Relaxed structures from a DFT study of adsorbed atomic C on the (0001) surface of Ru (P63/mmc); unreconstructed, on the vicinal (01-19) surface with terraces 10.5 Å wide on average, between A and B steps in turn, one C per 8.1 Å of step

They can include metastable forms, forms that only their symmetry keeps from distorting, and reference structures, such as a clean host or a free molecule. Many lattices were held, and may come from another functional.

A slab (46 Ru atoms), relaxed in PBEsol with the first 23 atoms held:
46
Lattice="2.6867 0 0 1.3434 21.3647 0 0 0 24.2" pbc="T T F"
Ru 2.687 12.112 5.488
Ru 1.343 1.81 5.565
Ru 1.343 14.392 5.949
Ru 2.687 4.09 6.026
Ru 2.687 16.673 6.41
Ru 1.343 6.371 6.487
Ru 2.687 8.651 6.949
Ru 1.343 18.954 6.872
Ru 2.687 21.234 7.333
Ru 1.343 10.932 7.41
Ru 2.687 2.15 7.794
Ru 2.687 13.213 7.871
Ru 1.343 4.431 8.255
Ru 1.343 15.493 8.332
Ru 2.687 6.711 8.717
Ru 2.687 17.774 8.793
Ru 1.343 8.992 9.178
Ru 1.343 20.054 9.255
Ru 2.687 11.272 9.639
Ru 1.343 0.97 9.716
Ru 1.343 13.553 10.1
Ru 2.687 3.251 10.177
Ru 2.687 15.834 10.562
Ru 1.343 5.534 10.634
Ru 1.343 18.12 11.011
Ru 2.687 7.823 11.092
Ru 2.687 20.414 11.493
Ru 1.343 10.115 11.561
Ru 2.687 1.311 11.965
Ru 2.687 12.38 12.036
Ru 1.343 3.586 12.422
Ru 1.343 14.653 12.514
Ru 2.687 5.866 12.87
Ru 2.687 16.924 12.941
Ru 1.343 8.142 13.319
Ru 1.343 19.214 13.396
Ru 2.687 10.466 13.827
Ru 1.343 0.16 13.878
Ru 1.343 12.738 14.204
Ru 2.687 2.427 14.268
Ru 2.687 14.994 14.649
Ru 1.343 4.691 14.721
Ru 1.343 17.306 15.095
Ru 2.687 7.01 15.159
Ru 2.687 19.462 15.497
Ru 1.343 9.167 15.584

A slab (1 C and 138 Ru atoms), relaxed in PBEsol with the first 69 atoms held:
139
Lattice="8.0601 0 0 4.0301 21.3647 0 0 0 24.2" pbc="T T F"
Ru 2.687 12.112 5.488
Ru 5.373 12.112 5.488
Ru 8.06 12.112 5.488
Ru 1.343 1.81 5.565
Ru 4.03 1.81 5.565
Ru 6.717 1.81 5.565
Ru 4.03 14.392 5.949
Ru 6.717 14.392 5.949
Ru 9.403 14.392 5.949
Ru 2.687 4.09 6.026
Ru 5.373 4.09 6.026
Ru 8.06 4.09 6.026
Ru 5.373 16.673 6.41
Ru 8.06 16.673 6.41
Ru 10.747 16.673 6.41
Ru 1.343 6.371 6.487
Ru 4.03 6.371 6.487
Ru 6.717 6.371 6.487
Ru 2.687 8.651 6.949
Ru 5.373 8.651 6.949
Ru 8.06 8.651 6.949
Ru 4.03 18.954 6.872
Ru 6.717 18.954 6.872
Ru 9.403 18.954 6.872
Ru 5.373 21.234 7.333
Ru 8.06 21.234 7.333
Ru 10.747 21.234 7.333
Ru 4.03 10.932 7.41
Ru 6.717 10.932 7.41
Ru 9.403 10.932 7.41
Ru 2.687 2.15 7.794
Ru 5.373 2.15 7.794
Ru 8.06 2.15 7.794
Ru 2.687 13.213 7.871
Ru 5.373 13.213 7.871
Ru 8.06 13.213 7.871
Ru 1.343 4.431 8.255
Ru 4.03 4.431 8.255
Ru 6.717 4.431 8.255
Ru 4.03 15.493 8.332
Ru 6.717 15.493 8.332
Ru 9.403 15.493 8.332
Ru 2.687 6.711 8.717
Ru 5.373 6.711 8.717
Ru 8.06 6.711 8.717
Ru 5.373 17.774 8.793
Ru 8.06 17.774 8.793
Ru 10.747 17.774 8.793
Ru 4.03 8.992 9.178
Ru 6.717 8.992 9.178
Ru 9.403 8.992 9.178
Ru 4.03 20.054 9.255
Ru 6.717 20.054 9.255
Ru 9.403 20.054 9.255
Ru 2.687 11.272 9.639
Ru 5.373 11.272 9.639
Ru 8.06 11.272 9.639
Ru 1.343 0.97 9.716
Ru 4.03 0.97 9.716
Ru 6.717 0.97 9.716
Ru 4.03 13.553 10.1
Ru 6.717 13.553 10.1
Ru 9.403 13.553 10.1
Ru 2.687 3.251 10.177
Ru 5.373 3.251 10.177
Ru 8.06 3.251 10.177
Ru 5.373 15.834 10.562
Ru 8.06 15.834 10.562
Ru 10.747 15.834 10.562
Ru 6.717 5.53 10.625
Ru 1.346 5.527 10.651
Ru 4.028 5.527 10.651
Ru 4.03 18.116 11.006
Ru 6.717 18.115 11.007
Ru 9.404 18.116 11.006
Ru 2.687 7.819 11.097
Ru 5.371 7.828 11.086
Ru 8.063 7.828 11.086
Ru 5.37 20.41 11.496
Ru 8.063 20.41 11.496
Ru 10.747 20.406 11.498
Ru 4.031 10.114 11.556
Ru 6.717 10.118 11.559
Ru 9.403 10.114 11.556
Ru 2.687 1.299 11.922
Ru 5.369 1.304 11.964
Ru 8.065 1.304 11.964
Ru 2.687 12.384 12.035
Ru 5.373 12.381 12.034
Ru 8.061 12.381 12.034
Ru 1.35 3.585 12.434
Ru 4.024 3.585 12.434
Ru 6.717 3.586 12.426
Ru 4.03 14.652 12.512
Ru 6.717 14.654 12.513
Ru 9.404 14.652 12.512
Ru 5.387 5.879 12.846
Ru 8.047 5.879 12.846
Ru 2.687 5.867 12.884
Ru 5.373 16.924 12.941
Ru 8.06 16.924 12.941
Ru 10.747 16.924 12.945
Ru 4.038 8.147 13.318
Ru 6.717 8.147 13.321
Ru 9.396 8.147 13.318
Ru 4.03 19.196 13.388
Ru 6.717 19.206 13.391
Ru 9.404 19.196 13.388
Ru 2.687 10.471 13.82
Ru 5.371 10.472 13.822
Ru 8.062 10.472 13.822
Ru 1.342 0.158 13.88
Ru 4.031 0.158 13.88
Ru 6.717 0.164 13.885
Ru 4.032 12.739 14.205
Ru 6.717 12.744 14.205
Ru 9.401 12.739 14.205
Ru 2.687 2.296 14.348
Ru 5.424 2.397 14.267
Ru 8.01 2.397 14.267
Ru 5.374 14.994 14.647
Ru 8.059 14.994 14.647
Ru 6.717 4.669 14.71
Ru 10.747 14.994 14.652
Ru 1.275 4.741 14.841
Ru 4.098 4.741 14.841
Ru 4.03 17.306 15.1
Ru 6.717 17.308 15.097
Ru 9.403 17.306 15.1
Ru 5.359 7.022 15.158
Ru 8.075 7.022 15.158
Ru 2.687 7.058 15.169
Ru 5.372 19.467 15.49
Ru 8.061 19.467 15.49
Ru 10.747 19.465 15.489
C 2.687 3.714 15.639
Ru 4.036 9.181 15.583
Ru 6.717 9.19 15.576
Ru 9.398 9.181 15.583

A slab (1 C and 138 Ru atoms), relaxed in PBEsol with the first 69 atoms held:
139
Lattice="8.0601 0 0 4.0301 21.3647 0 0 0 24.2" pbc="T T F"
Ru 2.687 12.112 5.488
Ru 5.373 12.112 5.488
Ru 8.06 12.112 5.488
Ru 1.343 1.81 5.565
Ru 4.03 1.81 5.565
Ru 6.717 1.81 5.565
Ru 4.03 14.392 5.949
Ru 6.717 14.392 5.949
Ru 9.403 14.392 5.949
Ru 2.687 4.09 6.026
Ru 5.373 4.09 6.026
Ru 8.06 4.09 6.026
Ru 5.373 16.673 6.41
Ru 8.06 16.673 6.41
Ru 10.747 16.673 6.41
Ru 1.343 6.371 6.487
Ru 4.03 6.371 6.487
Ru 6.717 6.371 6.487
Ru 2.687 8.651 6.949
Ru 5.373 8.651 6.949
Ru 8.06 8.651 6.949
Ru 4.03 18.954 6.872
Ru 6.717 18.954 6.872
Ru 9.403 18.954 6.872
Ru 5.373 21.234 7.333
Ru 8.06 21.234 7.333
Ru 10.747 21.234 7.333
Ru 4.03 10.932 7.41
Ru 6.717 10.932 7.41
Ru 9.403 10.932 7.41
Ru 2.687 2.15 7.794
Ru 5.373 2.15 7.794
Ru 8.06 2.15 7.794
Ru 2.687 13.213 7.871
Ru 5.373 13.213 7.871
Ru 8.06 13.213 7.871
Ru 1.343 4.431 8.255
Ru 4.03 4.431 8.255
Ru 6.717 4.431 8.255
Ru 4.03 15.493 8.332
Ru 6.717 15.493 8.332
Ru 9.403 15.493 8.332
Ru 2.687 6.711 8.717
Ru 5.373 6.711 8.717
Ru 8.06 6.711 8.717
Ru 5.373 17.774 8.793
Ru 8.06 17.774 8.793
Ru 10.747 17.774 8.793
Ru 4.03 8.992 9.178
Ru 6.717 8.992 9.178
Ru 9.403 8.992 9.178
Ru 4.03 20.054 9.255
Ru 6.717 20.054 9.255
Ru 9.403 20.054 9.255
Ru 2.687 11.272 9.639
Ru 5.373 11.272 9.639
Ru 8.06 11.272 9.639
Ru 1.343 0.97 9.716
Ru 4.03 0.97 9.716
Ru 6.717 0.97 9.716
Ru 4.03 13.553 10.1
Ru 6.717 13.553 10.1
Ru 9.403 13.553 10.1
Ru 2.687 3.251 10.177
Ru 5.373 3.251 10.177
Ru 8.06 3.251 10.177
Ru 5.373 15.834 10.562
Ru 8.06 15.834 10.562
Ru 10.747 15.834 10.562
Ru 1.343 5.53 10.636
Ru 4.029 5.528 10.636
Ru 6.718 5.528 10.636
Ru 4.028 18.118 11.01
Ru 6.719 18.118 11.01
Ru 9.403 18.127 11.002
Ru 2.686 7.818 11.092
Ru 5.373 7.819 11.089
Ru 8.061 7.818 11.092
Ru 5.373 20.416 11.492
Ru 8.057 20.419 11.49
Ru 10.749 20.419 11.49
Ru 4.028 10.106 11.555
Ru 6.719 10.106 11.555
Ru 9.403 10.112 11.556
Ru 2.686 1.314 11.964
Ru 5.373 1.312 11.963
Ru 8.061 1.314 11.964
Ru 2.687 12.374 12.049
Ru 5.373 12.371 12.043
Ru 8.06 12.374 12.049
Ru 1.343 3.586 12.425
Ru 4.028 3.586 12.425
Ru 6.719 3.586 12.425
Ru 4.027 14.65 12.525
Ru 6.72 14.65 12.525
Ru 9.403 14.659 12.49
Ru 2.686 5.859 12.877
Ru 5.373 5.858 12.876
Ru 8.061 5.859 12.877
Ru 5.373 16.928 12.938
Ru 8.064 16.935 12.947
Ru 10.743 16.935 12.947
Ru 4.034 8.121 13.315
Ru 6.713 8.121 13.315
Ru 9.403 8.134 13.322
Ru 4.036 19.222 13.393
Ru 6.71 19.222 13.393
Ru 9.403 19.231 13.392
Ru 2.697 10.454 13.818
Ru 5.373 10.451 13.818
Ru 8.05 10.454 13.818
Ru 1.343 0.172 13.884
Ru 4.03 0.168 13.878
Ru 6.717 0.168 13.878
Ru 9.403 12.61 14.248
Ru 4.082 12.701 14.192
Ru 6.664 12.701 14.192
Ru 2.685 2.429 14.272
Ru 5.373 2.428 14.269
Ru 8.062 2.429 14.272
Ru 1.343 4.692 14.728
Ru 4.029 4.687 14.727
Ru 6.718 4.687 14.727
Ru 5.373 14.991 14.659
Ru 7.988 15.055 14.719
Ru 10.818 15.055 14.719
Ru 4.035 17.32 15.098
Ru 6.712 17.32 15.098
Ru 9.403 17.395 15.1
Ru 2.685 7.009 15.164
Ru 5.373 7.002 15.163
Ru 8.062 7.009 15.164
C 9.403 14.043 15.526
Ru 5.373 19.49 15.503
Ru 8.045 19.499 15.497
Ru 10.762 19.499 15.497
Ru 4.032 9.158 15.58
Ru 6.715 9.158 15.58
Ru 9.403 9.171 15.581

A slab (1 C and 138 Ru atoms), relaxed in PBEsol with the first 69 atoms held:
139
Lattice="8.0601 0 0 4.0301 21.3647 0 0 0 24.2" pbc="T T F"
Ru 2.687 12.112 5.488
Ru 5.373 12.112 5.488
Ru 8.06 12.112 5.488
Ru 1.343 1.81 5.565
Ru 4.03 1.81 5.565
Ru 6.717 1.81 5.565
Ru 4.03 14.392 5.949
Ru 6.717 14.392 5.949
Ru 9.403 14.392 5.949
Ru 2.687 4.09 6.026
Ru 5.373 4.09 6.026
Ru 8.06 4.09 6.026
Ru 5.373 16.673 6.41
Ru 8.06 16.673 6.41
Ru 10.747 16.673 6.41
Ru 1.343 6.371 6.487
Ru 4.03 6.371 6.487
Ru 6.717 6.371 6.487
Ru 2.687 8.651 6.949
Ru 5.373 8.651 6.949
Ru 8.06 8.651 6.949
Ru 4.03 18.954 6.872
Ru 6.717 18.954 6.872
Ru 9.403 18.954 6.872
Ru 5.373 21.234 7.333
Ru 8.06 21.234 7.333
Ru 10.747 21.234 7.333
Ru 4.03 10.932 7.41
Ru 6.717 10.932 7.41
Ru 9.403 10.932 7.41
Ru 2.687 2.15 7.794
Ru 5.373 2.15 7.794
Ru 8.06 2.15 7.794
Ru 2.687 13.213 7.871
Ru 5.373 13.213 7.871
Ru 8.06 13.213 7.871
Ru 1.343 4.431 8.255
Ru 4.03 4.431 8.255
Ru 6.717 4.431 8.255
Ru 4.03 15.493 8.332
Ru 6.717 15.493 8.332
Ru 9.403 15.493 8.332
Ru 2.687 6.711 8.717
Ru 5.373 6.711 8.717
Ru 8.06 6.711 8.717
Ru 5.373 17.774 8.793
Ru 8.06 17.774 8.793
Ru 10.747 17.774 8.793
Ru 4.03 8.992 9.178
Ru 6.717 8.992 9.178
Ru 9.403 8.992 9.178
Ru 4.03 20.054 9.255
Ru 6.717 20.054 9.255
Ru 9.403 20.054 9.255
Ru 2.687 11.272 9.639
Ru 5.373 11.272 9.639
Ru 8.06 11.272 9.639
Ru 1.343 0.97 9.716
Ru 4.03 0.97 9.716
Ru 6.717 0.97 9.716
Ru 4.03 13.553 10.1
Ru 6.717 13.553 10.1
Ru 9.403 13.553 10.1
Ru 2.687 3.251 10.177
Ru 5.373 3.251 10.177
Ru 8.06 3.251 10.177
Ru 5.373 15.834 10.562
Ru 8.06 15.834 10.562
Ru 10.747 15.834 10.562
Ru 1.343 5.531 10.639
Ru 4.028 5.541 10.628
Ru 6.719 5.541 10.628
Ru 4.029 18.123 11.014
Ru 6.718 18.123 11.014
Ru 9.403 18.119 11.01
Ru 2.687 7.82 11.092
Ru 5.373 7.824 11.091
Ru 8.06 7.82 11.092
Ru 5.373 20.4 11.469
Ru 8.052 20.412 11.493
Ru 10.755 20.412 11.493
Ru 4.029 10.116 11.558
Ru 6.718 10.116 11.558
Ru 9.403 10.117 11.557
Ru 2.688 1.32 11.969
Ru 5.373 1.316 11.953
Ru 8.058 1.32 11.969
Ru 2.687 12.378 12.035
Ru 5.373 12.378 12.035
Ru 8.06 12.378 12.035
Ru 1.343 3.59 12.431
Ru 4.04 3.61 12.381
Ru 6.707 3.61 12.381
Ru 4.029 14.649 12.512
Ru 6.717 14.649 12.512
Ru 9.403 14.651 12.512
Ru 2.69 5.865 12.877
Ru 5.373 5.877 12.877
Ru 8.057 5.865 12.877
Ru 5.373 16.922 12.942
Ru 8.064 16.915 12.939
Ru 10.743 16.915 12.939
Ru 4.032 8.146 13.321
Ru 6.715 8.146 13.321
Ru 9.403 8.145 13.32
Ru 4.04 19.213 13.406
Ru 6.707 19.213 13.406
Ru 9.403 19.205 13.39
Ru 2.684 10.467 13.825
Ru 5.373 10.465 13.827
Ru 8.063 10.467 13.825
Ru 4.071 0.14 13.868
Ru 6.676 0.14 13.868
Ru 1.343 0.098 13.969
Ru 5.373 2.407 14.249
Ru 4.028 12.732 14.203
Ru 6.718 12.732 14.203
Ru 9.403 12.735 14.205
Ru 2.771 2.454 14.366
Ru 7.976 2.454 14.366
Ru 5.373 14.993 14.646
Ru 4.027 4.7 14.712
Ru 6.72 4.7 14.712
Ru 1.343 4.754 14.749
Ru 8.061 14.987 14.651
Ru 10.746 14.987 14.651
Ru 4.025 17.282 15.092
Ru 6.722 17.282 15.092
Ru 9.403 17.306 15.092
Ru 2.684 7.007 15.159
Ru 5.373 7.035 15.17
Ru 8.063 7.007 15.159
C 1.343 1.532 15.256
Ru 5.373 19.39 15.536
Ru 8.064 19.453 15.502
Ru 10.743 19.453 15.502
Ru 4.029 9.173 15.587
Ru 6.718 9.173 15.587
Ru 9.403 9.175 15.584

A slab (1 C and 138 Ru atoms), relaxed in PBEsol with the first 69 atoms held:
139
Lattice="8.0601 0 0 4.0301 21.3647 0 0 0 24.2" pbc="T T F"
Ru 2.687 12.112 5.488
Ru 5.373 12.112 5.488
Ru 8.06 12.112 5.488
Ru 1.343 1.81 5.565
Ru 4.03 1.81 5.565
Ru 6.717 1.81 5.565
Ru 4.03 14.392 5.949
Ru 6.717 14.392 5.949
Ru 9.403 14.392 5.949
Ru 2.687 4.09 6.026
Ru 5.373 4.09 6.026
Ru 8.06 4.09 6.026
Ru 5.373 16.673 6.41
Ru 8.06 16.673 6.41
Ru 10.747 16.673 6.41
Ru 1.343 6.371 6.487
Ru 4.03 6.371 6.487
Ru 6.717 6.371 6.487
Ru 2.687 8.651 6.949
Ru 5.373 8.651 6.949
Ru 8.06 8.651 6.949
Ru 4.03 18.954 6.872
Ru 6.717 18.954 6.872
Ru 9.403 18.954 6.872
Ru 5.373 21.234 7.333
Ru 8.06 21.234 7.333
Ru 10.747 21.234 7.333
Ru 4.03 10.932 7.41
Ru 6.717 10.932 7.41
Ru 9.403 10.932 7.41
Ru 2.687 2.15 7.794
Ru 5.373 2.15 7.794
Ru 8.06 2.15 7.794
Ru 2.687 13.213 7.871
Ru 5.373 13.213 7.871
Ru 8.06 13.213 7.871
Ru 1.343 4.431 8.255
Ru 4.03 4.431 8.255
Ru 6.717 4.431 8.255
Ru 4.03 15.493 8.332
Ru 6.717 15.493 8.332
Ru 9.403 15.493 8.332
Ru 2.687 6.711 8.717
Ru 5.373 6.711 8.717
Ru 8.06 6.711 8.717
Ru 5.373 17.774 8.793
Ru 8.06 17.774 8.793
Ru 10.747 17.774 8.793
Ru 4.03 8.992 9.178
Ru 6.717 8.992 9.178
Ru 9.403 8.992 9.178
Ru 4.03 20.054 9.255
Ru 6.717 20.054 9.255
Ru 9.403 20.054 9.255
Ru 2.687 11.272 9.639
Ru 5.373 11.272 9.639
Ru 8.06 11.272 9.639
Ru 1.343 0.97 9.716
Ru 4.03 0.97 9.716
Ru 6.717 0.97 9.716
Ru 4.03 13.553 10.1
Ru 6.717 13.553 10.1
Ru 9.403 13.553 10.1
Ru 2.687 3.251 10.177
Ru 5.373 3.251 10.177
Ru 8.06 3.251 10.177
Ru 5.373 15.834 10.562
Ru 8.06 15.834 10.562
Ru 10.747 15.834 10.562
Ru 1.344 5.531 10.637
Ru 4.03 5.531 10.637
Ru 6.717 5.531 10.636
Ru 4.03 18.122 11.01
Ru 6.717 18.123 11.008
Ru 9.404 18.122 11.01
Ru 2.687 7.819 11.091
Ru 5.371 7.816 11.094
Ru 8.062 7.816 11.094
Ru 5.374 20.417 11.494
Ru 8.059 20.417 11.494
Ru 10.747 20.413 11.492
Ru 4.041 10.106 11.559
Ru 6.717 10.111 11.555
Ru 9.392 10.106 11.559
Ru 2.687 1.312 11.964
Ru 5.373 1.313 11.965
Ru 8.06 1.313 11.965
Ru 2.687 12.4 12.012
Ru 5.371 12.377 12.054
Ru 8.062 12.377 12.054
Ru 1.345 3.586 12.426
Ru 4.029 3.586 12.426
Ru 6.717 3.588 12.429
Ru 4.026 14.65 12.524
Ru 9.407 14.65 12.524
Ru 6.717 14.655 12.509
Ru 2.687 5.865 12.88
Ru 5.377 5.854 12.877
Ru 8.056 5.854 12.877
Ru 5.379 16.934 12.944
Ru 8.054 16.934 12.944
Ru 10.747 16.936 12.946
Ru 4.034 8.142 13.326
Ru 6.717 8.138 13.325
Ru 9.399 8.142 13.326
Ru 4.029 19.218 13.394
Ru 6.717 19.217 13.395
Ru 9.405 19.218 13.394
Ru 2.687 10.391 13.764
Ru 5.405 10.435 13.804
Ru 8.028 10.435 13.804
Ru 1.343 0.17 13.882
Ru 4.03 0.17 13.882
Ru 6.717 0.159 13.881
Ru 6.717 12.751 14.221
Ru 2.687 2.427 14.271
Ru 5.373 2.427 14.274
Ru 8.06 2.427 14.274
Ru 4.105 12.759 14.289
Ru 9.328 12.759 14.289
Ru 1.342 4.694 14.727
Ru 4.032 4.694 14.727
Ru 6.717 4.678 14.727
Ru 5.372 15.004 14.655
Ru 8.061 15.004 14.655
Ru 10.747 15.078 14.662
Ru 4.029 17.316 15.099
Ru 6.717 17.339 15.104
Ru 9.405 17.316 15.099
Ru 2.687 7.01 15.166
Ru 5.363 7.014 15.166
Ru 8.071 7.014 15.166
C 2.687 11.755 15.156
Ru 5.374 19.484 15.497
Ru 8.06 19.484 15.497
Ru 10.747 19.473 15.5
Ru 4.046 9.159 15.605
Ru 6.717 9.151 15.593
Ru 9.387 9.159 15.605

A slab (1 C and 138 Ru atoms), relaxed in PBEsol with the first 69 atoms held:
139
Lattice="8.0601 0 0 4.0301 21.3647 0 0 0 24.2" pbc="T T F"
Ru 2.687 12.112 5.488
Ru 5.373 12.112 5.488
Ru 8.06 12.112 5.488
Ru 1.343 1.81 5.565
Ru 4.03 1.81 5.565
Ru 6.717 1.81 5.565
Ru 4.03 14.392 5.949
Ru 6.717 14.392 5.949
Ru 9.403 14.392 5.949
Ru 2.687 4.09 6.026
Ru 5.373 4.09 6.026
Ru 8.06 4.09 6.026
Ru 5.373 16.673 6.41
Ru 8.06 16.673 6.41
Ru 10.747 16.673 6.41
Ru 1.343 6.371 6.487
Ru 4.03 6.371 6.487
Ru 6.717 6.371 6.487
Ru 2.687 8.651 6.949
Ru 5.373 8.651 6.949
Ru 8.06 8.651 6.949
Ru 4.03 18.954 6.872
Ru 6.717 18.954 6.872
Ru 9.403 18.954 6.872
Ru 5.373 21.234 7.333
Ru 8.06 21.234 7.333
Ru 10.747 21.234 7.333
Ru 4.03 10.932 7.41
Ru 6.717 10.932 7.41
Ru 9.403 10.932 7.41
Ru 2.687 2.15 7.794
Ru 5.373 2.15 7.794
Ru 8.06 2.15 7.794
Ru 2.687 13.213 7.871
Ru 5.373 13.213 7.871
Ru 8.06 13.213 7.871
Ru 1.343 4.431 8.255
Ru 4.03 4.431 8.255
Ru 6.717 4.431 8.255
Ru 4.03 15.493 8.332
Ru 6.717 15.493 8.332
Ru 9.403 15.493 8.332
Ru 2.687 6.711 8.717
Ru 5.373 6.711 8.717
Ru 8.06 6.711 8.717
Ru 5.373 17.774 8.793
Ru 8.06 17.774 8.793
Ru 10.747 17.774 8.793
Ru 4.03 8.992 9.178
Ru 6.717 8.992 9.178
Ru 9.403 8.992 9.178
Ru 4.03 20.054 9.255
Ru 6.717 20.054 9.255
Ru 9.403 20.054 9.255
Ru 2.687 11.272 9.639
Ru 5.373 11.272 9.639
Ru 8.06 11.272 9.639
Ru 1.343 0.97 9.716
Ru 4.03 0.97 9.716
Ru 6.717 0.97 9.716
Ru 4.03 13.553 10.1
Ru 6.717 13.553 10.1
Ru 9.403 13.553 10.1
Ru 2.687 3.251 10.177
Ru 5.373 3.251 10.177
Ru 8.06 3.251 10.177
Ru 5.373 15.834 10.562
Ru 8.06 15.834 10.562
Ru 10.747 15.834 10.562
Ru 1.343 5.526 10.64
Ru 4.03 5.526 10.64
Ru 6.717 5.534 10.637
Ru 4.027 18.12 11.013
Ru 6.717 18.122 11.011
Ru 9.407 18.12 11.013
Ru 2.687 7.819 11.095
Ru 5.372 7.821 11.093
Ru 8.061 7.821 11.093
Ru 5.376 20.405 11.502
Ru 8.058 20.405 11.502
Ru 10.747 20.421 11.485
Ru 4.03 10.114 11.558
Ru 6.717 10.115 11.556
Ru 9.404 10.114 11.558
Ru 2.687 1.327 11.941
Ru 5.38 1.322 11.964
Ru 8.054 1.322 11.964
Ru 2.687 12.379 12.034
Ru 5.372 12.378 12.034
Ru 8.062 12.378 12.034
Ru 1.346 3.583 12.439
Ru 4.027 3.583 12.439
Ru 6.717 3.594 12.434
Ru 4.028 14.649 12.512
Ru 6.717 14.65 12.512
Ru 9.406 14.649 12.512
Ru 2.687 5.86 12.878
Ru 5.372 5.872 12.879
Ru 8.061 5.872 12.879
Ru 5.371 16.923 12.945
Ru 8.062 16.923 12.945
Ru 10.747 16.908 12.947
Ru 4.03 8.142 13.324
Ru 6.717 8.144 13.322
Ru 9.403 8.142 13.324
Ru 4.035 19.208 13.406
Ru 6.717 19.185 13.408
Ru 9.399 19.208 13.406
Ru 2.687 10.464 13.821
Ru 5.371 10.466 13.821
Ru 8.062 10.466 13.821
Ru 1.278 0.11 13.878
Ru 4.096 0.11 13.878
Ru 6.717 0.169 13.88
Ru 4.031 12.734 14.206
Ru 6.717 12.734 14.2
Ru 9.403 12.734 14.206
Ru 5.425 2.462 14.272
Ru 8.009 2.462 14.272
Ru 2.687 2.474 14.371
Ru 5.375 14.989 14.646
Ru 8.059 14.989 14.646
Ru 10.747 14.975 14.647
Ru 1.342 4.693 14.735
Ru 4.031 4.693 14.735
Ru 6.717 4.704 14.73
C 2.687 0.635 15.095
Ru 4.031 17.316 15.104
Ru 6.717 17.273 15.099
Ru 9.402 17.316 15.104
Ru 2.687 7.013 15.165
Ru 5.374 7.028 15.168
Ru 8.06 7.028 15.168
Ru 5.382 19.43 15.532
Ru 8.051 19.43 15.532
Ru 10.747 19.464 15.505
Ru 4.029 9.173 15.586
Ru 6.717 9.178 15.584
Ru 9.405 9.173 15.586

A slab (1 C and 138 Ru atoms), relaxed in PBEsol with the first 69 atoms held:
139
Lattice="8.0601 0 0 4.0301 21.3647 0 0 0 24.2" pbc="T T F"
Ru 2.687 12.112 5.488
Ru 5.373 12.112 5.488
Ru 8.06 12.112 5.488
Ru 1.343 1.81 5.565
Ru 4.03 1.81 5.565
Ru 6.717 1.81 5.565
Ru 4.03 14.392 5.949
Ru 6.717 14.392 5.949
Ru 9.403 14.392 5.949
Ru 2.687 4.09 6.026
Ru 5.373 4.09 6.026
Ru 8.06 4.09 6.026
Ru 5.373 16.673 6.41
Ru 8.06 16.673 6.41
Ru 10.747 16.673 6.41
Ru 1.343 6.371 6.487
Ru 4.03 6.371 6.487
Ru 6.717 6.371 6.487
Ru 2.687 8.651 6.949
Ru 5.373 8.651 6.949
Ru 8.06 8.651 6.949
Ru 4.03 18.954 6.872
Ru 6.717 18.954 6.872
Ru 9.403 18.954 6.872
Ru 5.373 21.234 7.333
Ru 8.06 21.234 7.333
Ru 10.747 21.234 7.333
Ru 4.03 10.932 7.41
Ru 6.717 10.932 7.41
Ru 9.403 10.932 7.41
Ru 2.687 2.15 7.794
Ru 5.373 2.15 7.794
Ru 8.06 2.15 7.794
Ru 2.687 13.213 7.871
Ru 5.373 13.213 7.871
Ru 8.06 13.213 7.871
Ru 1.343 4.431 8.255
Ru 4.03 4.431 8.255
Ru 6.717 4.431 8.255
Ru 4.03 15.493 8.332
Ru 6.717 15.493 8.332
Ru 9.403 15.493 8.332
Ru 2.687 6.711 8.717
Ru 5.373 6.711 8.717
Ru 8.06 6.711 8.717
Ru 5.373 17.774 8.793
Ru 8.06 17.774 8.793
Ru 10.747 17.774 8.793
Ru 4.03 8.992 9.178
Ru 6.717 8.992 9.178
Ru 9.403 8.992 9.178
Ru 4.03 20.054 9.255
Ru 6.717 20.054 9.255
Ru 9.403 20.054 9.255
Ru 2.687 11.272 9.639
Ru 5.373 11.272 9.639
Ru 8.06 11.272 9.639
Ru 1.343 0.97 9.716
Ru 4.03 0.97 9.716
Ru 6.717 0.97 9.716
Ru 4.03 13.553 10.1
Ru 6.717 13.553 10.1
Ru 9.403 13.553 10.1
Ru 2.687 3.251 10.177
Ru 5.373 3.251 10.177
Ru 8.06 3.251 10.177
Ru 5.373 15.834 10.562
Ru 8.06 15.834 10.562
Ru 10.747 15.834 10.562
Ru 1.346 5.532 10.643
Ru 4.03 5.533 10.623
Ru 6.714 5.532 10.643
Ru 4.03 18.117 11.007
Ru 6.717 18.12 11.009
Ru 9.404 18.12 11.009
Ru 2.687 7.818 11.103
Ru 5.373 7.818 11.103
Ru 8.06 7.822 11.101
Ru 6.717 10.116 11.537
Ru 9.403 10.116 11.537
Ru 5.373 20.409 11.491
Ru 8.06 20.414 11.495
Ru 10.747 20.409 11.491
Ru 4.03 10.111 11.563
Ru 2.686 1.308 11.965
Ru 5.374 1.308 11.965
Ru 8.06 1.308 11.961
Ru 2.69 12.381 12.034
Ru 5.37 12.381 12.034
Ru 8.06 12.379 12.032
Ru 1.34 3.581 12.426
Ru 4.03 3.583 12.427
Ru 6.72 3.581 12.426
Ru 4.03 14.65 12.516
Ru 6.716 14.654 12.51
Ru 9.404 14.654 12.51
Ru 2.689 5.862 12.882
Ru 5.371 5.862 12.882
Ru 8.06 5.875 12.876
Ru 5.373 16.924 12.943
Ru 8.06 16.924 12.942
Ru 10.747 16.924 12.943
Ru 4.03 8.149 13.326
Ru 6.715 8.143 13.33
Ru 9.405 8.143 13.33
Ru 4.03 19.206 13.393
Ru 6.718 19.208 13.395
Ru 9.403 19.208 13.395
Ru 2.677 10.478 13.816
Ru 5.383 10.478 13.816
Ru 8.06 10.478 13.832
Ru 1.341 0.156 13.881
Ru 4.03 0.157 13.879
Ru 6.719 0.156 13.881
Ru 4.03 12.729 14.205
Ru 6.719 12.741 14.198
Ru 9.401 12.741 14.198
Ru 2.682 2.415 14.27
Ru 5.378 2.415 14.27
Ru 8.06 2.391 14.266
Ru 8.06 14.992 14.649
Ru 4.03 4.639 14.714
Ru 1.344 4.69 14.729
Ru 6.716 4.69 14.729
Ru 5.373 14.998 14.651
Ru 10.747 14.998 14.651
Ru 4.03 17.304 15.097
Ru 6.716 17.305 15.098
Ru 9.404 17.305 15.098
Ru 2.607 6.915 15.217
Ru 5.453 6.915 15.217
Ru 8.06 7.013 15.188
Ru 5.374 19.462 15.496
Ru 8.06 19.46 15.498
Ru 10.746 19.462 15.496
Ru 6.78 9.218 15.578
Ru 9.34 9.218 15.578
Ru 4.03 9.298 15.62
C 4.03 7.557 16.356
